Relaxed structures: amorphous Si55Al32La13 oxynitride with 14% N

A learned potential made each cell by melting and quenching, and DFT then relaxed it at 0 K.

A cell of the glass, with its volume free (Al12La5N9O54Si21), relaxed in r2SCAN+rVV10:
101
Lattice="10.8253 0 0 0 10.8253 0 0 0 10.8253" pbc="T T T"
O 5.94 1.863 0.053
Si 10.207 5.749 0.097
O 10.543 4.153 0.258
Al 7.452 5.003 0.282
N 2.867 2.08 0.415
O 8.802 8.342 0.43
Al 3.65 3.765 0.587
O 0.617 8.912 0.646
O 2.61 5.223 0.714
O 7.753 3.444 1.048
O 9.302 0.025 1.057
O 6.729 6.184 1.248
Si 10.097 8.301 1.321
Si 6.335 2.666 1.421
O 3.876 10.458 1.358
La 10.125 1.963 1.536
O 10.499 6.586 1.46
Si 3.726 8.765 1.474
Si 2.866 0.906 1.702
O 5.251 8.265 1.685
N 5.051 3.704 1.8
O 1.391 0.28 2.035
Si 6.036 7.027 2.403
O 6.747 1.694 2.669
N 2.69 8.286 2.726
La 1.693 6.067 2.926
O 10.403 8.691 2.906
Al 1.199 9.54 2.973
O 3.372 1.624 3.075
O 4.826 6.079 3.084
Si 4.815 4.468 3.338
O 3.159 4.185 3.572
O 7.209 4.204 3.559
O 6.965 7.489 3.647
O 1.053 2.933 3.662
Si 7.398 2.496 3.917
N 9.088 2.787 3.87
Si 2.615 2.681 4.045
O 9.747 5.589 4.054
Si 8.678 4.457 4.351
O 10.768 0.683 4.672
Al 3.147 8.506 4.658
Al 10.615 2.366 4.774
O 5.231 3.874 4.81
N 1.661 9.541 4.756
O 2.665 6.841 5.222
O 6.741 1.92 5.278
Al 6.217 7.652 5.271
La 9.433 7.734 5.278
N 4.819 8.838 5.343
O 2.87 2.171 5.561
Si 0.629 10.453 5.696
O 5.733 6.115 5.829
N 7.972 4.381 6.011
Si 6.175 4.62 5.969
O 10.543 3.378 6.175
O 7.553 7.96 6.371
N 10.222 9.651 6.49
O 6.746 10.548 6.472
O 2.795 4.627 6.619
Si 2.202 6.11 6.6
O 0.573 6.381 6.64
Si 5.26 9.804 6.624
Si 7.117 1.257 6.735
O 4.176 0.207 6.853
O 1.459 0.422 6.884
Si 2.878 1.159 6.857
Si 9.123 3.408 6.948
O 8.622 1.825 6.972
O 5.507 4.14 7.415
Al 2.963 3.738 8.076
O 5.372 9.188 8.144
Si 10.254 9.297 8.078
O 6.386 1.66 8.164
O 2.411 6.607 8.243
O 9.662 7.722 8.162
Al 0.505 7.063 8.269
N 2.995 1.973 8.363
O 9.422 3.826 8.477
O 0.942 8.802 8.652
Si 5.528 4.902 8.848
La 7.437 8.02 9.043
O 1.548 4.188 9.055
O 5.813 6.418 9.058
O 9.488 10.15 9.19
Al 10.81 3.436 9.438
O 4.019 4.451 9.5
Al 7.131 2.355 9.609
O 6.682 4.105 9.704
La 4.886 10.816 9.658
Si 2.101 1.504 9.777
Al 2.262 5.661 9.837
O 2.351 10.733 9.839
O 0.512 1.829 9.859
O 0.541 6.35 9.905
O 8.598 1.588 10.09
Al 1.729 9.162 10.199
O 7.1 10.197 10.165
O 8.742 5.837 10.3
Si 8.599 10.782 10.423
O 3.205 8.371 10.781

A cell of the glass, with its volume free (Al12La5N9O54Si21), relaxed in r2SCAN+rVV10:
101
Lattice="10.9963 0 0 0 10.9963 0 0 0 10.9963" pbc="T T T"
O 7.891 3.303 0.011
Si 4.707 10.532 0.113
O 4.129 3.656 0.204
Si 9.976 6.95 0.228
N 3.063 10.833 0.467
Si 10.838 1.567 0.553
Si 2.143 9.393 0.749
O 8.667 7.64 0.954
N 9.337 1.09 1.155
O 2.857 8.045 1.222
O 9.547 4.393 1.431
O 5.659 10.718 1.384
O 10.933 6.584 1.467
Al 7.784 4.12 1.633
O 1.053 1.522 1.659
O 6.952 5.596 1.702
O 0.841 9.686 1.666
La 2.928 3.13 2.038
O 8.742 9.778 2.046
O 1.126 4.401 2.167
Si 10.742 5.16 2.318
Si 8.455 8.245 2.491
Si 8.835 0.355 2.572
Al 0.963 0.108 2.693
O 4.324 6.485 2.652
Al 6.031 6.462 2.811
Si 3.352 7.743 2.753
O 6.823 8.227 2.859
O 7.497 3.143 3
Al 5.971 10.019 2.968
O 4.299 9.1 3.149
N 7.298 0.464 3.289
O 4.986 2.447 3.319
O 10.271 0.213 3.527
Si 6.555 1.991 3.547
O 9.404 7.883 3.723
N 10.011 5.272 3.836
O 2.186 7.761 3.847
O 2.072 10.692 3.949
O 1.081 2.148 4.21
O 2.846 4.183 4.318
O 6.155 5.725 4.458
Al 3.556 10.021 4.489
O 5.214 10.705 4.695
Al 10.638 1.353 4.844
O 9.426 2.553 4.907
Si 9.878 4.086 5.01
Si 1.745 3.301 5.111
Al 9.313 6.59 5.058
La 0.656 8.788 5.198
O 6.416 2.02 5.27
La 4.804 3.817 5.449
Si 6.402 6.709 5.734
O 5.237 7.849 5.662
O 0.42 4.006 5.814
O 7.851 7.302 5.786
Si 6.081 0.506 5.858
O 3.077 9.272 6.015
O 9.008 4.934 6.095
O 10.984 0.311 6.158
O 2.72 2.652 6.24
O 10.617 7.072 6.212
O 7.43 10.835 6.376
Si 4.037 8.175 6.703
O 5.939 5.727 6.995
O 3.176 6.803 6.993
O 5.05 0.723 7.109
Si 0.17 0.144 7.761
La 10.524 5.292 7.822
O 0.478 9.498 7.836
Al 7.882 0.239 7.998
Al 2.456 2.599 7.97
O 4.753 8.809 8.011
O 1.954 4.421 8.097
Si 2.699 5.887 8.303
O 9.605 0.251 8.397
N 1.519 1.045 8.395
Si 5.287 1.462 8.571
N 4.193 2.768 8.597
Si 5.794 5.853 8.647
N 6.988 1.761 8.683
O 1.412 6.762 8.823
O 8.994 3.692 8.874
O 7.221 9.809 8.97
N 4.139 5.614 9.13
O 6.521 7.242 9.081
Al 0.796 8.352 9.098
Si 5.94 8.777 9.136
N 6.264 4.395 9.336
Si 7.503 3.232 9.372
Si 4.584 4.014 9.727
O 4.938 0.458 9.784
Al 1.897 0.151 9.961
O 1.85 9.272 10.095
O 9.786 5.71 10.203
O 10.429 8.152 10.195
O 5.186 9.043 10.538
O 0.22 0.278 10.572
Al 9.592 3.973 10.648
O 10.954 2.904 10.666
La 9.108 10.138 10.688

A cell of the glass, with its volume free (Al12La5N9O54Si21), relaxed in r2SCAN+rVV10:
101
Lattice="10.8649 0 0 0 10.8649 0 0 0 10.8649" pbc="T T T"
O 1.663 0.833 0.03
Si 1.908 5.992 0.111
O 7.715 9.797 0.138
Al 3.985 8.209 0.547
O 9.973 0.685 0.639
Al 10.326 7.985 0.754
O 4.712 0.625 0.898
Al 6.273 10.549 0.925
O 1.084 7.22 1.073
O 5.511 8.951 1.111
O 8.563 4.097 1.178
O 1.866 4.827 1.202
O 5.572 6.025 1.243
Si 8.768 10.521 1.184
O 9.22 6.643 1.5
La 1.014 2.777 1.715
O 9.511 9.182 1.803
N 7.571 0.485 2.061
O 3.548 7.416 2.061
O 3.011 2.214 2.198
La 7.127 7.769 2.206
Si 4.019 1.014 2.349
Si 8.991 5.241 2.258
Al 1.961 7.307 2.719
O 3.243 10.508 2.745
Al 4.395 5.919 2.821
O 10.37 4.708 2.923
O 4.816 4.245 3.169
O 0.807 0.448 3.404
O 5.15 1.46 3.395
Al 8.003 1.475 3.522
O 7.894 5.456 3.468
O 1.431 8.732 3.517
O 9.857 2.33 3.724
O 2.606 5.962 3.724
Si 1.969 10.22 3.707
O 5.42 6.913 3.882
Si 5.417 2.994 3.95
N 7.12 2.947 4.145
Si 10.409 3.814 4.321
O 6.949 8.806 4.389
O 8.855 0.141 4.492
Al 10.449 0.847 4.553
N 1.143 3.807 4.748
Si 7.677 4.4 4.868
Si 5.613 8.059 5.003
O 4.461 9.195 4.962
Si 1.795 5.392 5.053
O 9.265 4.32 5.318
Al 8.232 9.56 5.334
O 2.39 10.605 5.261
O 4.692 2.963 5.437
O 0.73 6.566 5.352
O 9.205 8.198 5.709
O 0.177 1.137 6.142
Si 3.58 9.878 6.14
N 6.805 4.805 6.247
La 2.542 2.541 6.253
O 2.776 5.149 6.314
Al 10.585 7.472 6.422
O 5.709 7.526 6.527
O 7.517 10.302 6.712
O 4.284 0.349 6.799
Al 5.65 3.514 6.833
O 3.133 8.801 7.207
O 9.146 2.309 7.578
O 9.935 6.246 7.565
Si 10.577 1.52 7.652
N 6.328 2.008 7.669
La 7.479 6.531 7.685
O 0.33 8.539 7.694
La 3.628 6.751 7.872
O 0.806 2.72 7.982
O 4.241 3.778 7.961
Si 5.212 0.765 8.107
Si 7.549 10.197 8.305
Si 7.798 2.06 8.467
O 8.675 9.049 8.584
N 10.714 0.205 8.741
O 5.933 10.236 8.695
Si 10.336 9.223 8.861
O 8.067 0.619 9.126
Si 10.326 6.164 9.129
N 4.13 1.392 9.255
O 5.814 6.215 9.321
Al 0.987 3.741 9.391
Si 4.017 3.09 9.458
N 0.993 5.597 9.523
O 9.063 5.235 9.653
O 7.814 3.049 9.759
O 9.994 7.548 9.889
O 2.515 3.314 9.986
Si 0.252 0.23 10.404
O 10.497 3.219 10.437
N 3.486 6.51 10.446
Al 3.342 0.268 10.487
Si 8.982 3.85 10.496
O 4.935 3.984 10.483
O 0.137 9.444 10.458
O 3.258 9.432 10.457
Si 5 5.62 10.623

A cell of the glass, with its volume free (Al12La4N8O52Si20), relaxed in r2SCAN+rVV10:
96
Lattice="10.8268 0 0 0 10.8268 0 0 0 10.8268" pbc="T T T"
O 5.548 2.605 0.043
Si 2.844 8.603 0.091
O 9.108 6.037 0.235
O 8.078 8.502 0.167
Al 9.981 1.761 0.317
O 9.388 3.519 0.255
O 9.928 10.611 0.412
O 0.943 2.113 0.624
N 0.878 4.883 0.666
O 1.695 7.689 0.787
Si 8.874 9.558 1.071
O 5.277 0.171 1.302
Si 5.771 1.694 1.335
Si 1.271 3.462 1.515
O 3.191 9.559 1.493
O 2.915 3.381 1.578
La 7.202 4.552 1.636
O 7.321 1.935 1.748
Al 1.385 6.314 1.799
O 7.827 10.335 2.006
La 0.839 10.556 2.006
O 5.475 8.408 2.132
O 9.869 8.777 2.132
Si 4.667 9.775 2.194
N 9.787 1.519 2.28
O 7.623 6.928 2.3
O 5.107 2.469 2.614
O 5.525 5.661 2.575
Si 8.252 0.916 2.759
Si 3.584 2.821 2.937
O 10.795 6.427 2.93
Al 9.24 7.311 2.881
O 0.756 3.527 3.019
O 2.666 6.102 3.007
Si 6.088 7.135 2.973
O 2.796 1.427 3.364
Al 9.983 2.988 3.412
O 8.741 4.263 3.653
O 4.422 10.268 3.747
O 3.53 3.802 4.185
N 7.939 0.885 4.363
Si 2.96 5.301 4.374
Si 3.27 0.291 4.476
O 8.682 6.99 4.515
O 5.907 7.489 4.525
Al 0.356 6.367 4.686
O 1.852 10.327 4.652
O 10.184 2.333 5.026
Al 8.443 5.149 5.211
O 1.563 5.267 5.171
N 0.11 8.122 5.282
Si 8.796 1.588 5.541
O 3.945 5.88 5.591
O 3.536 1.05 5.906
O 6.912 5.304 5.917
Al 5.698 6.481 5.943
Si 9.486 7.521 5.869
Al 1.458 9.075 5.933
N 9.963 5.823 6.19
O 2.86 8.128 6.188
O 8.06 2.811 6.371
La 1.02 1.584 6.477
O 8.444 8.482 6.609
O 9.515 0.74 6.817
O 5.878 1.422 6.832
Si 3.28 6.776 6.932
O 1.099 3.589 7.329
Si 4.409 1.067 7.39
Al 0.453 5.234 7.388
O 1.311 10.041 7.402
Si 7.006 2.389 7.532
N 4.846 7.029 7.648
O 2.056 6.063 7.723
Si 8.061 8.755 8.158
N 3.956 10.443 8.17
O 4.098 2.4 8.329
Si 9.115 0.652 8.442
O 6.545 3.658 8.369
O 6.548 9.159 8.391
Al 4.851 8.839 8.497
O 7.651 1.314 8.575
Si 2.289 10.537 8.644
O 1.866 1.269 8.704
O 9.06 9.895 8.734
O 8.445 7.301 8.813
O 10.661 5 9.074
O 10.075 1.524 9.363
Al 5.181 3.386 9.353
La 2.092 3.533 9.352
Al 4.922 6.418 9.537
O 4.219 4.804 9.673
N 4.114 8.01 10.032
O 2.006 9.772 10.069
Si 7.987 7.022 10.331
O 6.554 6.26 10.379
Si 10.204 4.862 10.607

A cell of the glass, with its volume free (Al12La5N9O54Si21), relaxed in r2SCAN+rVV10:
101
Lattice="10.8027 0 0 0 10.8027 0 0 0 10.8027" pbc="T T T"
N 3.848 8.689 0.062
O 2.109 0.095 0.161
Al 10.458 4.847 0.158
O 10.751 6.741 0.246
Si 2.222 9.258 0.198
O 6.737 1.579 0.347
O 4.746 3.068 0.295
Si 4.41 7.177 0.621
Si 6.537 0.025 0.817
O 2.21 2.742 0.871
O 6.07 7.064 0.989
O 1.534 5.151 1.054
Si 1.692 1.19 1.325
O 1.488 8.585 1.427
O 9.993 3.84 1.495
Al 1.248 6.875 1.611
N 0.127 1.19 1.744
O 7.754 10.193 1.707
O 5.179 10.77 1.725
O 6.534 4.441 1.844
Al 5.091 3.487 1.945
Si 2.115 3.947 2.014
O 3.505 6.979 2.013
Si 6.626 5.993 2.183
Si 10.487 2.613 2.431
O 2.81 0.969 2.546
N 3.622 4.382 2.622
O 8.126 6.481 2.587
Si 4.35 0.684 2.881
O 5.14 2.138 3.209
O 1.103 3.399 3.202
Si 3.955 5.938 3.21
O 1.126 6.575 3.293
O 5.552 6.235 3.374
Al 8.023 9.98 3.448
O 9.549 2.481 3.75
O 7.398 8.493 4.01
Si 8.335 7.194 4.11
O 9.868 7.74 4.169
O 4.269 10.586 4.212
O 9.497 10.594 4.277
O 7.05 0.323 4.451
Si 0.668 7.513 4.534
O 3.452 6.218 4.722
N 1.354 9.106 4.717
Al 8.488 1.446 4.76
Al 5.787 2.691 4.901
O 7.457 2.943 4.947
Si 0.041 10.197 5.238
O 4.871 4.087 5.257
N 8.001 6.068 5.321
Al 3.049 9.682 5.343
La 9.475 4.269 5.367
O 0.789 0.844 5.498
Al 5.717 10.62 5.545
La 2.307 2.418 5.587
O 0.727 6.526 5.847
Si 4.376 5.452 5.886
O 4.757 9.09 5.874
O 5.005 1.535 5.961
O 9.035 1.607 6.399
N 5.475 6.581 6.528
O 3.032 0.205 6.598
Si 7.214 6.68 6.674
O 0.481 3.706 6.799
N 10.377 9.589 6.75
O 7.859 8.175 6.913
O 3.2 5.034 6.958
Al 1.982 6.372 7.045
O 2.98 7.852 6.962
Si 4.604 7.954 7.046
O 6.129 10.649 7.331
Al 4.575 0.812 7.661
Si 9.272 8.728 7.652
Si 8.867 2.046 7.906
O 8.728 3.708 7.926
O 7.459 5.943 8.13
O 2.064 2.342 8.183
La 1.244 10.718 8.189
Si 0.595 3.076 8.292
O 9.913 7.413 8.465
O 5.173 8.274 8.521
O 10.371 1.802 8.553
O 1.648 6.163 8.727
Al 7.257 10.551 8.704
O 7.701 1.447 8.779
O 5.003 2.118 8.792
O 3.835 10.517 8.906
Si 7.948 4.687 9.012
N 8.721 9.564 9.013
Al 0.548 7.263 9.424
O 6.716 3.88 9.632
O 0.508 3.992 9.609
La 3.113 4.235 9.598
Si 4.766 9.419 9.63
O 1.36 8.824 9.65
Si 5.922 2.536 10.07
O 8.87 5.277 10.183
N 6.278 9.941 10.197
O 4.152 5.979 10.425
La 8.321 7.934 10.5

A cell of the glass, with its volume free (Al12La5N9O54Si21), relaxed in r2SCAN+rVV10:
101
Lattice="10.845 0 0 0 10.845 0 0 0 10.845" pbc="T T T"
O 1.578 2.97 0.109
Si 4.194 6.264 0.098
N 8.347 6.342 0.163
Si 2.158 8.573 0.179
Al 9.707 5.06 0.392
O 9.933 9.431 0.543
O 3.369 7.578 0.58
O 8.975 3.497 0.709
O 7.88 0.47 0.837
Al 8.208 9.618 0.766
O 6.417 2.638 0.858
N 3.213 0.992 1.315
Al 1.562 1.804 1.393
O 4.868 5.642 1.432
O 0.134 0.787 1.697
La 3.94 3.373 1.728
N 1.531 9.117 1.703
Si 0.04 10.027 1.66
Si 7.006 1.41 1.771
O 10.663 5.142 1.884
Al 7.915 6.916 1.859
O 7.817 8.701 2.273
O 5.849 0.678 2.636
O 6.961 5.797 2.806
N 1.634 2.842 2.947
La 3.942 10.193 2.917
La 9.93 2.899 3.006
Si 5.362 5.931 2.97
O 9.319 6.994 2.965
O 7.937 1.662 3.137
Si 10.621 6.079 3.178
O 10.452 9.365 3.184
Si 1.131 8.612 3.278
O 5.126 7.527 3.357
O 1.061 7.017 3.478
N 4.391 4.808 3.724
Al 8.797 8.511 3.945
Al 6.97 0.371 4.153
O 3.875 1.892 4.245
O 2.044 9.421 4.279
O 5.934 9.734 4.322
Si 2.234 2.31 4.407
O 10.409 5.039 4.38
Si 5.784 8.192 4.742
O 8.463 10.247 4.727
O 1.482 1.071 5.077
O 7.288 7.65 5.082
Si 3.901 4.734 5.313
O 9.767 7.778 5.336
O 6.188 1.366 5.418
O 8.995 3.252 5.401
O 2.573 3.564 5.541
Si 4.586 1.203 5.608
O 3.861 10.623 5.598
Si 9.786 4.59 5.832
O 4.626 7.877 5.814
Al 2.094 10.397 5.942
N 2.801 5.831 6.067
O 5.176 4.424 6.262
Si 8.975 10.255 6.315
Al 0.212 8.215 6.43
O 10.616 10.01 6.437
O 8.669 5.532 6.545
Si 3.25 7.411 6.642
O 0.279 4.375 6.703
Al 8.381 7.344 6.673
N 1.979 8.55 6.736
La 7.038 3.418 6.861
O 8.556 0.857 6.961
O 4.269 1.948 7.021
Si 1.878 4.635 6.976
O 8.268 9.078 7.139
O 2.034 0.574 7.58
O 10.341 7.433 7.864
Si 2.997 1.787 8.037
O 2.277 3.31 8.123
O 4.025 7.047 8.051
O 7.034 6.908 8.202
O 1.754 5.571 8.373
O 5.427 9.128 8.473
Si 8.331 0.933 8.602
Si 5.458 7.525 8.576
O 6.816 0.412 8.864
O 8.139 2.503 8.939
La 0.5 9.945 8.874
Al 0.454 6.555 9.031
O 9.554 0.288 9.341
O 3.632 1.534 9.499
O 6.983 4.558 9.501
Si 6.16 10.004 9.626
Al 1.761 4.272 9.798
Si 7.127 6.139 9.839
O 0.068 5.118 9.991
N 5.551 6.781 10.098
O 1.057 7.783 10.121
N 2.481 9.973 10.183
O 7.236 9.05 10.328
Al 7.615 3.225 10.477
O 3.242 5.011 10.542
Si 3.556 0.337 10.633
O 5.078 10.533 10.728
